Relaxed structures from a DFT study of MeSH adsorbed on bare Cu2O(111)

They can include metastable forms and reference structures, such as a clean host or a free molecule. Learned potentials proposed many of the starting structures, and made any amorphous part.

A slab (CCu64H4O32S), relaxed in r2SCAN+rVV10 with the first 48 atoms held:
102
Lattice="11.9648 0 0 -5.9824 10.3618 0 0 0 30" pbc="T T F"
O 3.5 1.739 5
O 9.482 1.739 5
O 0.509 6.92 5
O 6.491 6.92 5
Cu -1.04 2.603 5.627
Cu 4.942 2.603 5.627
Cu -4.031 7.784 5.627
Cu 1.951 7.784 5.627
Cu 3.378 0.077 5.687
Cu 9.361 0.077 5.687
Cu 2.124 2.662 5.716
Cu 8.107 2.662 5.716
Cu 0.387 5.258 5.687
Cu 6.369 5.258 5.687
Cu -0.867 7.843 5.716
Cu 5.116 7.843 5.716
O 0.505 3.472 6.111
O 6.487 3.472 6.111
O -2.486 8.653 6.111
O 3.496 8.653 6.111
Cu -2.011 4.684 6.224
Cu 3.971 4.684 6.224
Cu -5.002 9.865 6.224
Cu 0.98 9.865 6.224
O -0.15 0.395 7.472
O 5.833 0.395 7.472
O -3.141 5.576 7.472
O 2.841 5.576 7.472
Cu 0.05 3.676 7.914
Cu 6.032 3.676 7.914
Cu -2.941 8.857 7.914
Cu 3.041 8.857 7.914
Cu 1.334 1.229 8.211
Cu 4.325 1.218 8.158
Cu 7.316 1.229 8.211
Cu 10.307 1.218 8.158
Cu -1.658 6.41 8.211
Cu 1.334 6.399 8.158
Cu 4.325 6.41 8.211
Cu 7.316 6.399 8.158
Cu 2.772 3.872 8.253
Cu 8.754 3.872 8.253
Cu -0.219 9.053 8.253
Cu 5.763 9.053 8.253
O 2.842 2.11 8.836
O 8.824 2.11 8.836
O -0.149 7.291 8.836
O 5.833 7.291 8.836
O -0.246 3.725 9.746
O 5.729 3.83 9.737
O -3.238 9.002 9.737
O 2.725 8.977 9.733
Cu -1.727 4.688 10.294
Cu 1.268 4.667 10.275
Cu 1.243 9.936 10.302
Cu -0.249 2.005 10.444
Cu 5.742 2.112 10.432
Cu 4.245 4.689 10.444
Cu 7.229 4.72 10.378
Cu -3.202 7.285 10.438
Cu 2.742 7.256 10.425
Cu 4.239 9.777 10.447
Cu -1.753 9.91 10.369
Cu -4.731 9.821 10.474
Cu 8.709 1.853 10.669
Cu 2.756 1.962 10.663
Cu -0.258 6.968 10.662
Cu 5.806 7.202 10.664
O 8.759 5.545 11.043
O 5.724 0.386 11.073
O 2.723 5.531 11.081
O 11.699 0.289 11.158
Cu -0.06 9.337 12.327
Cu 8.958 4.245 12.394
O 8.543 1.428 12.485
O 2.73 1.809 12.507
O -0.366 6.424 12.458
O 5.805 7.143 12.501
Cu 2.158 4.553 12.6
Cu 5.818 5.313 12.743
Cu 7.156 2.611 12.797
Cu 4.228 2.86 12.77
Cu 4.111 7.825 12.773
Cu -4.553 8.008 12.773
Cu -3.116 10.356 12.794
Cu -1.701 7.628 12.876
Cu 2.44 9.98 12.867
Cu -0.394 4.663 13.017
Cu 1.132 7.375 12.966
Cu 5.677 10.234 12.971
Cu 10.078 2.26 13.064
Cu 1.109 2.452 13.06
O 5.765 3.618 13.343
O 2.547 8.308 13.549
O -3.025 8.685 13.472
O -0.431 3.025 13.802
S 5.461 10.011 15.097
H 5.469 8.667 15.223
H -4.107 9.759 15.352
H 1.279 1.045 15.711
C -4.881 10.341 15.852
H -4.939 10.114 16.914

A slab (CCu64H4O32S), relaxed in r2SCAN+rVV10 with the first 48 atoms held:
102
Lattice="11.9648 0 0 -5.9824 10.3618 0 0 0 30" pbc="T T F"
O 3.5 1.739 5
O 9.482 1.739 5
O 0.509 6.92 5
O 6.491 6.92 5
Cu -1.04 2.603 5.627
Cu 4.942 2.603 5.627
Cu -4.031 7.784 5.627
Cu 1.951 7.784 5.627
Cu 3.378 0.077 5.687
Cu 9.361 0.077 5.687
Cu 2.124 2.662 5.716
Cu 8.107 2.662 5.716
Cu 0.387 5.258 5.687
Cu 6.369 5.258 5.687
Cu -0.867 7.843 5.716
Cu 5.116 7.843 5.716
O 0.505 3.472 6.111
O 6.487 3.472 6.111
O -2.486 8.653 6.111
O 3.496 8.653 6.111
Cu -2.011 4.684 6.224
Cu 3.971 4.684 6.224
Cu -5.002 9.865 6.224
Cu 0.98 9.865 6.224
O -0.15 0.395 7.472
O 5.833 0.395 7.472
O -3.141 5.576 7.472
O 2.841 5.576 7.472
Cu 0.05 3.676 7.914
Cu 6.032 3.676 7.914
Cu -2.941 8.857 7.914
Cu 3.041 8.857 7.914
Cu 1.334 1.229 8.211
Cu 4.325 1.218 8.158
Cu 7.316 1.229 8.211
Cu 10.307 1.218 8.158
Cu -1.658 6.41 8.211
Cu 1.334 6.399 8.158
Cu 4.325 6.41 8.211
Cu 7.316 6.399 8.158
Cu 2.772 3.872 8.253
Cu 8.754 3.872 8.253
Cu -0.219 9.053 8.253
Cu 5.763 9.053 8.253
O 2.842 2.11 8.836
O 8.824 2.11 8.836
O -0.149 7.291 8.836
O 5.833 7.291 8.836
O -0.248 3.745 9.747
O 5.743 3.833 9.735
O -3.25 9.038 9.734
O 2.715 8.955 9.733
Cu -1.727 4.698 10.313
Cu 1.28 4.661 10.283
Cu 1.235 9.922 10.294
Cu -0.265 2.026 10.442
Cu 5.747 2.119 10.436
Cu 7.235 4.751 10.35
Cu 2.757 7.231 10.415
Cu -3.213 7.323 10.439
Cu 4.225 9.77 10.434
Cu -1.762 9.927 10.382
Cu 4.255 4.665 10.46
Cu -4.742 9.859 10.468
Cu 8.71 1.822 10.665
Cu 2.74 2.051 10.664
Cu -0.315 7.012 10.666
Cu 5.816 7.199 10.666
O -3.203 5.577 11.026
O 11.67 0.306 11.14
O 5.726 0.392 11.07
O 2.741 5.513 11.093
Cu 8.829 4.272 12.384
Cu -0.022 9.387 12.359
O 8.557 1.36 12.475
O 2.67 2.027 12.509
O -0.5 6.545 12.479
O 5.837 7.124 12.505
Cu 1.938 4.86 12.682
Cu 5.905 5.291 12.75
Cu 2.768 0.204 12.772
Cu 7.184 2.547 12.821
Cu 4.263 2.935 12.754
Cu 4.125 7.768 12.776
Cu -4.582 8.097 12.764
Cu -1.796 7.799 12.861
Cu 2.451 9.91 12.866
Cu 1.031 2.64 13.045
Cu -0.528 4.79 13.05
Cu 1.074 7.368 12.988
Cu 5.65 10.295 12.959
Cu 10.031 2.304 13.05
O 5.831 3.598 13.361
O -3.1 8.892 13.438
O 2.547 8.231 13.541
O -0.528 3.141 13.806
S 5.415 10.091 15.082
H 5.503 8.752 15.228
H -4.146 9.987 15.357
H 1.14 1.241 15.683
C 1.027 0.169 15.842
H -5.008 10.319 16.908

A slab (CCu64H4O32S), relaxed in r2SCAN+rVV10 with the first 48 atoms held:
102
Lattice="11.9648 0 0 -5.9824 10.3618 0 0 0 30" pbc="T T F"
O 3.5 1.739 5
O 9.482 1.739 5
O 0.509 6.92 5
O 6.491 6.92 5
Cu -1.04 2.603 5.627
Cu 4.942 2.603 5.627
Cu -4.031 7.784 5.627
Cu 1.951 7.784 5.627
Cu 3.378 0.077 5.687
Cu 9.361 0.077 5.687
Cu 2.124 2.662 5.716
Cu 8.107 2.662 5.716
Cu 0.387 5.258 5.687
Cu 6.369 5.258 5.687
Cu -0.867 7.843 5.716
Cu 5.116 7.843 5.716
O 0.505 3.472 6.111
O 6.487 3.472 6.111
O -2.486 8.653 6.111
O 3.496 8.653 6.111
Cu -2.011 4.684 6.224
Cu 3.971 4.684 6.224
Cu -5.002 9.865 6.224
Cu 0.98 9.865 6.224
O -0.15 0.395 7.472
O 5.833 0.395 7.472
O -3.141 5.576 7.472
O 2.841 5.576 7.472
Cu 0.05 3.676 7.914
Cu 6.032 3.676 7.914
Cu -2.941 8.857 7.914
Cu 3.041 8.857 7.914
Cu 1.334 1.229 8.211
Cu 4.325 1.218 8.158
Cu 7.316 1.229 8.211
Cu 10.307 1.218 8.158
Cu -1.658 6.41 8.211
Cu 1.334 6.399 8.158
Cu 4.325 6.41 8.211
Cu 7.316 6.399 8.158
Cu 2.772 3.872 8.253
Cu 8.754 3.872 8.253
Cu -0.219 9.053 8.253
Cu 5.763 9.053 8.253
O 2.842 2.11 8.836
O 8.824 2.11 8.836
O -0.149 7.291 8.836
O 5.833 7.291 8.836
O 5.711 3.905 9.735
O -3.253 8.933 9.745
O 2.671 9.101 9.718
O -0.163 3.683 9.757
Cu 1.276 4.717 10.312
Cu 7.308 4.67 10.309
Cu -1.763 9.916 10.275
Cu 4.227 4.803 10.381
Cu -3.158 7.196 10.385
Cu 2.692 7.392 10.428
Cu 4.199 9.862 10.446
Cu 1.201 10.004 10.391
Cu -0.192 1.969 10.463
Cu 5.69 2.2 10.45
Cu -1.642 4.536 10.452
Cu -4.74 9.757 10.472
Cu 2.806 1.847 10.659
Cu 8.688 2.155 10.663
Cu -0.223 7.028 10.662
Cu 5.62 7.286 10.663
O -3.114 5.463 11.035
O 2.722 5.66 11.039
O 5.666 0.466 11.058
O 11.722 0.251 11.166
O 2.877 1.497 12.485
O 8.547 2.233 12.501
Cu 2.513 4.482 12.498
O -0.238 6.702 12.496
O 5.394 7.306 12.503
Cu -0.644 9.607 12.466
Cu 7.802 5.537 12.605
Cu 8.469 0.395 12.738
Cu 10.285 2.772 12.816
Cu 3.852 8.277 12.787
Cu 4.184 2.743 12.879
Cu 6.988 3.163 12.853
Cu -0.018 4.918 12.912
Cu 5.413 5.511 12.941
Cu 1.077 7.944 12.856
Cu 7.103 7.866 12.916
Cu -3.111 10.058 12.894
Cu 11.318 0.192 12.988
Cu 1.362 2.428 12.956
Cu -1.8 7.573 12.967
O 2.354 9.079 13.413
O -0.106 3.246 13.594
O 5.456 3.821 13.558
O -3.277 8.397 13.587
S 11.412 0.18 15.139
H -0.069 1.433 15.297
H 9.331 1.397 15.34
H 3.155 9.998 15.499
C 9.742 0.494 15.79
H 9.803 0.584 16.873

A slab (CCu64H4O32S), relaxed in r2SCAN+rVV10 with the first 48 atoms held:
102
Lattice="11.9648 0 0 -5.9824 10.3618 0 0 0 30" pbc="T T F"
O 3.5 1.739 5
O 9.482 1.739 5
O 0.509 6.92 5
O 6.491 6.92 5
Cu -1.04 2.603 5.627
Cu 4.942 2.603 5.627
Cu -4.031 7.784 5.627
Cu 1.951 7.784 5.627
Cu 3.378 0.077 5.687
Cu 9.361 0.077 5.687
Cu 2.124 2.662 5.716
Cu 8.107 2.662 5.716
Cu 0.387 5.258 5.687
Cu 6.369 5.258 5.687
Cu -0.867 7.843 5.716
Cu 5.116 7.843 5.716
O 0.505 3.472 6.111
O 6.487 3.472 6.111
O -2.486 8.653 6.111
O 3.496 8.653 6.111
Cu -2.011 4.684 6.224
Cu 3.971 4.684 6.224
Cu -5.002 9.865 6.224
Cu 0.98 9.865 6.224
O -0.15 0.395 7.472
O 5.833 0.395 7.472
O -3.141 5.576 7.472
O 2.841 5.576 7.472
Cu 0.05 3.676 7.914
Cu 6.032 3.676 7.914
Cu -2.941 8.857 7.914
Cu 3.041 8.857 7.914
Cu 1.334 1.229 8.211
Cu 4.325 1.218 8.158
Cu 7.316 1.229 8.211
Cu 10.307 1.218 8.158
Cu -1.658 6.41 8.211
Cu 1.334 6.399 8.158
Cu 4.325 6.41 8.211
Cu 7.316 6.399 8.158
Cu 2.772 3.872 8.253
Cu 8.754 3.872 8.253
Cu -0.219 9.053 8.253
Cu 5.763 9.053 8.253
O 2.842 2.11 8.836
O 8.824 2.11 8.836
O -0.149 7.291 8.836
O 5.833 7.291 8.836
O 5.713 3.901 9.735
O -3.259 8.931 9.744
O 2.684 9.098 9.722
O -0.176 3.682 9.754
Cu 1.264 4.718 10.303
Cu 7.307 4.675 10.306
Cu -1.766 9.908 10.275
Cu 5.69 2.193 10.444
Cu 4.225 4.795 10.376
Cu -3.165 7.196 10.39
Cu 2.698 7.385 10.425
Cu 1.208 9.997 10.392
Cu -0.197 1.968 10.464
Cu -1.651 4.538 10.456
Cu -4.742 9.757 10.478
Cu 4.214 9.856 10.454
Cu 2.794 1.838 10.661
Cu 8.673 2.142 10.662
Cu -0.21 7.041 10.664
Cu 5.631 7.26 10.662
O 5.666 0.458 11.048
O -3.12 5.466 11.046
O 2.718 5.649 11.032
O 11.728 0.256 11.185
O 2.847 1.462 12.485
O 8.528 2.219 12.5
Cu 2.514 4.436 12.466
O -0.211 6.722 12.497
O 5.41 7.239 12.499
Cu -0.634 9.614 12.47
Cu 7.799 5.474 12.621
Cu 3.864 8.221 12.729
Cu 8.451 0.387 12.763
Cu 10.272 2.773 12.779
Cu 4.159 2.693 12.898
Cu 6.963 3.124 12.874
Cu -0.013 4.928 12.88
Cu 5.409 5.448 12.947
Cu 7.112 7.817 12.916
Cu 1.1 7.959 12.879
Cu -3.115 10.024 12.898
Cu 11.3 0.205 12.999
Cu 1.337 2.401 12.961
Cu -1.782 7.571 12.97
O 2.409 9.063 13.428
O -0.122 3.256 13.558
O 5.429 3.766 13.586
O -3.275 8.362 13.59
H 3.935 9.602 15.094
S 5.103 10.287 15.125
H 9.518 1.754 15.345
H -0.768 2.229 15.673
C 10.44 1.467 15.848
H 10.277 1.309 16.912

A slab (CCu64H4O32S), relaxed in r2SCAN+rVV10 with the first 48 atoms held:
102
Lattice="11.9648 0 0 -5.9824 10.3618 0 0 0 30" pbc="T T F"
O 3.5 1.739 5
O 9.482 1.739 5
O 0.509 6.92 5
O 6.491 6.92 5
Cu -1.04 2.603 5.627
Cu 4.942 2.603 5.627
Cu -4.031 7.784 5.627
Cu 1.951 7.784 5.627
Cu 3.378 0.077 5.687
Cu 9.361 0.077 5.687
Cu 2.124 2.662 5.716
Cu 8.107 2.662 5.716
Cu 0.387 5.258 5.687
Cu 6.369 5.258 5.687
Cu -0.867 7.843 5.716
Cu 5.116 7.843 5.716
O 0.505 3.472 6.111
O 6.487 3.472 6.111
O -2.486 8.653 6.111
O 3.496 8.653 6.111
Cu -2.011 4.684 6.224
Cu 3.971 4.684 6.224
Cu -5.002 9.865 6.224
Cu 0.98 9.865 6.224
O -0.15 0.395 7.472
O 5.833 0.395 7.472
O -3.141 5.576 7.472
O 2.841 5.576 7.472
Cu 0.05 3.676 7.914
Cu 6.032 3.676 7.914
Cu -2.941 8.857 7.914
Cu 3.041 8.857 7.914
Cu 1.334 1.229 8.211
Cu 4.325 1.218 8.158
Cu 7.316 1.229 8.211
Cu 10.307 1.218 8.158
Cu -1.658 6.41 8.211
Cu 1.334 6.399 8.158
Cu 4.325 6.41 8.211
Cu 7.316 6.399 8.158
Cu 2.772 3.872 8.253
Cu 8.754 3.872 8.253
Cu -0.219 9.053 8.253
Cu 5.763 9.053 8.253
O 2.842 2.11 8.836
O 8.824 2.11 8.836
O -0.149 7.291 8.836
O 5.833 7.291 8.836
O -0.215 3.761 9.748
O 5.626 3.988 9.704
O 2.637 9.05 9.723
O -3.192 8.99 9.752
Cu 7.239 4.707 10.281
Cu 4.233 9.841 10.262
Cu -1.716 9.981 10.306
Cu -0.172 2.023 10.389
Cu 5.634 2.295 10.444
Cu -1.699 4.628 10.432
Cu 4.138 4.817 10.444
Cu -3.164 7.245 10.37
Cu -4.695 9.814 10.442
Cu 1.193 10.003 10.389
Cu 1.223 4.693 10.465
Cu 2.623 7.358 10.476
Cu 2.757 2.008 10.665
Cu 8.562 2.236 10.662
Cu -0.306 7.171 10.662
Cu 5.554 7.439 10.658
O 11.727 0.288 11.032
O 8.763 5.51 11.019
O 5.714 0.564 11.054
O 2.649 5.649 11.187
Cu 10.506 0.657 12.429
Cu 7.588 5.963 12.425
O 2.719 1.902 12.505
O 8.231 2.464 12.482
O -0.469 7.065 12.501
O 5.199 7.735 12.468
Cu -0.812 10.029 12.63
Cu -0.39 5.235 12.733
Cu 1.096 2.756 12.758
Cu 4.071 3.136 12.773
Cu 2.718 0.096 12.883
Cu 9.957 2.98 12.872
Cu 6.77 3.527 12.859
Cu -2.022 7.96 12.941
Cu 0.877 8.257 12.912
Cu 6.92 8.254 12.89
Cu 3.652 8.657 12.878
Cu 8.176 0.681 12.962
Cu 2.366 5.309 12.998
Cu 5.25 5.958 12.951
O -0.394 3.552 13.422
O 5.269 4.266 13.546
O -3.478 8.804 13.581
O 2.139 9.354 13.582
H 0.841 4.58 15.093
S 2.011 5.263 15.124
H 2.84 3.001 15.346
H 4.074 4.233 15.674
C 3.039 3.946 15.848
H 2.821 3.881 16.912

A slab (CCu64H4O32S), relaxed in r2SCAN+rVV10 with the first 48 atoms held:
102
Lattice="11.9648 0 0 -5.9824 10.3618 0 0 0 30" pbc="T T F"
O 3.5 1.739 5
O 9.482 1.739 5
O 0.509 6.92 5
O 6.491 6.92 5
Cu -1.04 2.603 5.627
Cu 4.942 2.603 5.627
Cu -4.031 7.784 5.627
Cu 1.951 7.784 5.627
Cu 3.378 0.077 5.687
Cu 9.361 0.077 5.687
Cu 2.124 2.662 5.716
Cu 8.107 2.662 5.716
Cu 0.387 5.258 5.687
Cu 6.369 5.258 5.687
Cu -0.867 7.843 5.716
Cu 5.116 7.843 5.716
O 0.505 3.472 6.111
O 6.487 3.472 6.111
O -2.486 8.653 6.111
O 3.496 8.653 6.111
Cu -2.011 4.684 6.224
Cu 3.971 4.684 6.224
Cu -5.002 9.865 6.224
Cu 0.98 9.865 6.224
O -0.15 0.395 7.472
O 5.833 0.395 7.472
O -3.141 5.576 7.472
O 2.841 5.576 7.472
Cu 0.05 3.676 7.914
Cu 6.032 3.676 7.914
Cu -2.941 8.857 7.914
Cu 3.041 8.857 7.914
Cu 1.334 1.229 8.211
Cu 4.325 1.218 8.158
Cu 7.316 1.229 8.211
Cu 10.307 1.218 8.158
Cu -1.658 6.41 8.211
Cu 1.334 6.399 8.158
Cu 4.325 6.41 8.211
Cu 7.316 6.399 8.158
Cu 2.772 3.872 8.253
Cu 8.754 3.872 8.253
Cu -0.219 9.053 8.253
Cu 5.763 9.053 8.253
O 2.842 2.11 8.836
O 8.824 2.11 8.836
O -0.149 7.291 8.836
O 5.833 7.291 8.836
O 5.709 3.897 9.735
O -3.252 8.928 9.745
O 2.678 9.092 9.723
O -0.179 3.698 9.753
Cu 1.267 4.724 10.306
Cu 7.302 4.672 10.306
Cu -1.763 9.909 10.276
Cu 5.686 2.19 10.447
Cu 4.223 4.794 10.38
Cu -3.167 7.194 10.393
Cu 2.696 7.383 10.433
Cu 4.207 9.858 10.446
Cu 1.205 9.995 10.395
Cu -0.199 1.984 10.455
Cu -1.658 4.546 10.453
Cu -4.739 9.76 10.46
Cu 2.793 1.838 10.66
Cu 8.676 2.139 10.663
Cu -0.215 7.037 10.664
Cu 5.622 7.257 10.662
O 2.72 5.648 11.044
O 5.666 0.457 11.056
O -3.128 5.465 11.05
O 11.729 0.266 11.154
O 2.84 1.462 12.484
O 8.523 2.212 12.499
Cu 2.499 4.434 12.475
O -0.222 6.712 12.498
O 5.401 7.24 12.5
Cu -0.644 9.608 12.473
Cu 7.791 5.464 12.625
Cu 8.446 0.383 12.764
Cu 10.259 2.746 12.821
Cu 3.86 8.222 12.768
Cu 4.153 2.694 12.896
Cu 6.959 3.117 12.877
Cu -0.028 4.917 12.885
Cu 5.402 5.449 12.95
Cu 7.11 7.811 12.911
Cu 1.092 7.952 12.873
Cu -3.129 10.025 12.898
Cu 11.393 0.103 12.973
Cu 1.324 2.393 12.957
Cu -1.788 7.567 12.973
O 2.394 9.062 13.426
O -0.132 3.246 13.57
O 5.424 3.765 13.584
O -3.281 8.363 13.594
S 5.217 10.05 15.07
H 3.89 10.256 15.205
H -0.486 2.05 15.561
C -0.166 1.119 16.025
H 0.92 1.056 15.999
H -0.515 1.022 17.05
